Relaxed structures: Pnma SrCO3(001) on Cmcm Ta3N5(001)

2 cells of SrCO3(001) on 3 of Ta3N5(001), with [1-10] along [310]; the film is strained by +0.2% and −1.7% in the plane and +0.9% along its normal. The learned potential PET-MAD placed the film on the substrate, for up to three pairs of terminations. DFT then relaxed up to 6 Å on each side of the interface, with the rest of the substrate held and the rest of the film rigid, and the same atoms of each slab alone.

The interface (20 C, 75 N, 60 O, 20 Sr and 45 Ta atoms), relaxed in r2SCAN+rVV10:
220
Lattice="5.811 5.1202 0 -5.811 5.1202 0 0 0 60.48" pbc="T T F"
N -1.94 2.02 7.282
N 1.934 2.02 7.282
N -0.003 7.14 7.282
Ta -0.003 1.461 7.547
Ta -1.94 6.581 7.547
Ta 1.934 6.581 7.547
N -1.939 4.817 8.004
N 1.935 4.817 8.004
N -0.002 9.937 8.004
Ta -1.938 3.241 9.107
Ta 1.936 3.241 9.107
Ta -0.001 8.361 9.107
N -0.001 2.507 9.217
N -1.938 7.627 9.217
N 1.936 7.627 9.217
N -1.935 4.658 10.615
N 1.939 4.658 10.615
N 0.002 9.778 10.615
N -1.938 1.987 11.018
N 1.937 1.987 11.018
N -0.001 7.107 11.018
Ta 0.002 1.381 11.216
Ta -1.935 6.501 11.216
Ta 1.939 6.501 11.216
Ta -1.937 3.752 12.429
Ta 1.937 3.752 12.429
Ta 0 8.872 12.429
N 0 3.158 12.569
N -1.937 8.278 12.569
N 1.937 8.278 12.569
N 0 0.482 13.036
N -1.937 5.602 13.036
N 1.937 5.602 13.036
Ta 0 2.016 14.38
N -1.937 2.694 14.38
N 1.937 2.694 14.38
Ta -1.937 7.136 14.38
Ta 1.937 7.136 14.38
N 0 7.814 14.38
N 0 0.482 15.724
N -1.937 5.602 15.724
N 1.937 5.602 15.724
N 0 3.158 16.192
N -1.937 8.278 16.192
N 1.937 8.278 16.192
Ta -1.937 3.752 16.331
Ta 1.937 3.752 16.331
Ta 0 8.872 16.331
Ta 0 1.369 17.565
Ta -1.937 6.489 17.565
Ta 1.937 6.489 17.565
N -1.937 1.963 17.705
N 1.937 1.963 17.705
N 0 7.083 17.705
N -1.937 4.639 18.172
N 1.937 4.639 18.172
N 0 9.759 18.172
N 0 2.426 19.516
Ta -1.937 3.104 19.516
Ta 1.937 3.104 19.516
N -1.937 7.547 19.516
N 1.937 7.547 19.516
Ta 0 8.224 19.516
N -1.937 4.639 20.86
N 1.937 4.639 20.86
N 0 9.759 20.86
N -1.937 1.963 21.328
N 1.937 1.963 21.328
N 0 7.083 21.328
Ta 0 1.369 21.468
Ta -1.937 6.489 21.468
Ta 1.937 6.489 21.468
Ta -1.937 3.752 22.701
Ta 1.937 3.752 22.701
Ta 0 8.872 22.701
N 0 3.158 22.841
N -1.937 8.278 22.841
N 1.937 8.278 22.841
N 0 0.482 23.308
N -1.937 5.602 23.308
N 1.937 5.602 23.308
Ta 0 2.016 24.652
N -1.937 2.694 24.652
N 1.937 2.694 24.652
Ta -1.937 7.136 24.652
Ta 1.937 7.136 24.652
N 0 7.814 24.652
N 0 0.482 25.996
N -1.937 5.602 25.996
N 1.937 5.602 25.996
N 0 3.158 26.464
N -1.937 8.278 26.464
N 1.937 8.278 26.464
Ta -1.937 3.752 26.604
Ta 1.937 3.752 26.604
Ta 0 8.872 26.604
Ta -0.015 1.379 27.814
Ta -1.922 6.5 27.813
Ta 1.939 6.494 27.806
N -1.937 1.982 27.995
N 1.932 1.963 27.994
N 0.006 7.095 27.992
N 1.932 4.644 28.428
N -1.904 4.651 28.441
N -0.026 9.777 28.43
N -0.023 2.424 29.833
Ta 1.925 3.117 29.831
N -1.925 7.586 29.773
N 1.949 7.588 29.754
Ta -1.935 3.192 29.875
Ta 0.013 8.321 29.868
N 1.943 4.624 31.111
N -2.027 4.707 31.172
N 0.091 9.836 31.18
Ta 1.911 6.421 31.421
Ta -1.907 6.516 31.503
N 0.018 7.067 31.52
Ta -0.019 1.368 31.596
N -1.992 1.943 31.649
N 1.967 1.953 31.578
Sr -3.387 3.806 33.311
Sr 2.165 3.786 33.538
O 1.625 6.244 33.5
O 0.401 1.659 33.654
O -1.956 7.049 33.661
O -1.504 4.989 34.344
O 3.977 5.172 34.585
C -1.711 6.21 34.634
C 1.262 6.41 34.733
C 0.973 1.369 34.771
O -2.045 2.305 34.769
O -4.539 5.297 35.117
C 4.046 6.277 35.232
O 1.056 7.578 35.177
O 1.263 2.363 35.543
O 1.197 5.374 35.485
O -1.702 6.619 35.847
Sr -0.654 3.763 36.328
Sr -0.613 8.945 36.303
O 4.446 6.239 36.484
Sr -3.596 6.367 37.623
O -2.73 3.773 37.734
O 3.093 3.756 37.738
Sr 2.223 6.342 37.696
O 0.089 2.663 38.526
O -5.389 4.86 38.539
O 0.422 4.86 38.539
O 0.089 7.784 38.526
C -2.646 3.763 39.019
C 3.166 3.763 39.019
C 0.258 3.763 39.187
C 0.258 8.883 39.187
O -2.812 2.664 39.68
O 2.999 2.664 39.68
O -2.483 4.859 39.668
O 3.328 4.859 39.668
Sr -0.694 1.228 40.525
O 0.204 3.763 40.477
Sr -0.693 6.349 40.525
O 0.204 8.884 40.477
Sr -3.527 3.775 41.923
Sr 2.284 3.775 41.923
O 1.388 1.239 41.97
O 1.388 6.359 41.97
O -1.401 2.337 42.766
O -1.739 5.264 42.779
O 4.072 5.264 42.779
O -1.401 7.458 42.766
C 1.333 1.239 43.26
C 1.333 6.359 43.26
C -1.573 6.36 43.428
C 4.238 6.36 43.428
O 1.503 2.336 43.923
O -4.642 5.261 43.906
O 1.169 5.261 43.906
O 1.503 7.456 43.923
O -1.517 6.359 44.717
O 4.294 6.359 44.717
Sr -0.621 3.774 44.764
Sr -0.621 8.894 44.764
O -2.703 3.765 46.209
O 3.108 3.765 46.209
Sr -3.599 6.344 46.163
Sr 2.212 6.344 46.163
O 0.089 2.663 47.006
O -5.389 4.86 47.02
O 0.422 4.86 47.02
O 0.089 7.784 47.006
C -2.646 3.763 47.499
C 3.166 3.763 47.499
C 0.258 3.763 47.668
C 0.258 8.883 47.668
O -2.483 4.859 48.149
O 3.328 4.859 48.149
O -2.812 2.664 48.161
O 2.999 2.664 48.161
Sr -0.683 1.23 49.002
O 0.193 3.761 48.95
Sr -0.683 6.35 49.002
O 0.193 8.881 48.95
Sr -3.523 3.788 50.384
Sr 2.288 3.788 50.384
O -4.402 6.332 50.451
O 1.409 6.332 50.451
O -1.59 2.337 51.263
O -1.589 5.239 51.271
O 4.222 5.239 51.271
O -1.59 7.457 51.263
C 1.342 1.219 51.748
C 1.342 6.339 51.748
C -1.546 6.35 51.937
C 4.265 6.35 51.937
O 1.324 2.347 52.359
O -4.483 5.22 52.373
O 1.328 5.22 52.373
O 1.324 7.467 52.359
Sr -0.539 3.784 52.975
Sr -0.539 8.904 52.975
O -1.378 1.234 53.196
O -1.378 6.355 53.196

The strained slab of Pnma SrCO3(001) alone (20 C, 60 O and 20 Sr atoms), relaxed in r2SCAN+rVV10:
100
Lattice="5.811 5.1202 0 -5.811 5.1202 0 0 0 33.6" pbc="T T F"
O -4.287 6.317 6.954
O 1.524 6.317 6.954
Sr -3.445 3.75 7.155
Sr 2.367 3.75 7.155
O -1.579 2.317 7.79
O -1.579 5.187 7.774
O 4.232 5.187 7.774
O -1.579 7.437 7.79
C -4.444 6.312 8.216
C 1.367 6.312 8.216
C -1.558 6.308 8.399
C 4.253 6.308 8.399
O 1.327 2.302 8.889
O -4.484 5.199 8.881
O 1.327 5.199 8.881
O 1.327 7.423 8.889
O -1.487 6.3 9.697
O 4.324 6.3 9.697
Sr -0.611 3.754 9.757
Sr -0.611 8.874 9.757
Sr -3.583 6.311 11.135
Sr 2.228 6.311 11.135
O -2.705 3.728 11.191
O 3.106 3.728 11.191
O 0.095 2.628 11.982
O -5.384 4.825 11.995
O 0.427 4.825 11.995
O 0.095 7.749 11.982
C -2.64 3.728 12.475
C 3.171 3.728 12.475
C 0.263 3.728 12.643
C 0.263 8.848 12.643
O -2.806 2.629 13.136
O -2.478 4.824 13.124
O 3.333 4.824 13.124
O -2.806 7.749 13.136
O 0.209 3.728 13.934
O 0.209 8.849 13.934
Sr -0.688 1.193 13.981
Sr -0.688 6.314 13.981
Sr -3.521 3.74 15.379
Sr 2.29 3.74 15.379
O -4.418 6.324 15.427
O 1.393 6.324 15.427
O -1.396 2.303 16.222
O -1.733 5.229 16.235
O 4.078 5.229 16.235
O -1.396 7.423 16.222
C 1.338 1.204 16.716
C 1.338 6.324 16.716
C -1.568 6.325 16.884
C 4.243 6.325 16.884
O 1.508 2.301 17.379
O -4.637 5.226 17.362
O 1.174 5.226 17.362
O 1.508 7.421 17.379
Sr -0.615 3.739 18.221
O -1.511 6.324 18.174
O 4.3 6.324 18.174
Sr -0.615 8.859 18.221
Sr -3.593 6.309 19.62
Sr 2.218 6.309 19.62
O -2.698 3.73 19.666
O 3.113 3.73 19.666
O 0.095 2.628 20.462
O -5.384 4.825 20.476
O 0.427 4.825 20.476
O 0.095 7.749 20.462
C -2.64 3.728 20.956
C 3.171 3.728 20.956
C 0.263 3.728 21.124
C 0.263 8.848 21.124
O -2.806 2.629 21.617
O -2.478 4.824 21.605
O 3.333 4.824 21.605
O -2.806 7.749 21.617
O 0.199 3.726 22.406
O 0.199 8.846 22.406
Sr -0.678 1.195 22.458
Sr -0.678 6.315 22.458
Sr -3.518 3.753 23.84
Sr 2.293 3.753 23.84
O -4.397 6.297 23.907
O 1.414 6.297 23.907
O -1.585 2.302 24.719
O -1.583 5.204 24.728
O 4.228 5.204 24.728
O -1.585 7.422 24.719
C -4.463 6.304 25.204
C 1.348 6.304 25.204
C -1.54 6.315 25.393
C 4.271 6.315 25.393
O 1.33 2.312 25.815
O -4.478 5.185 25.829
O 1.333 5.185 25.829
O 1.33 7.432 25.815
Sr -0.533 3.749 26.431
Sr -0.533 8.869 26.431
O -1.372 6.32 26.652
O 4.439 6.32 26.652
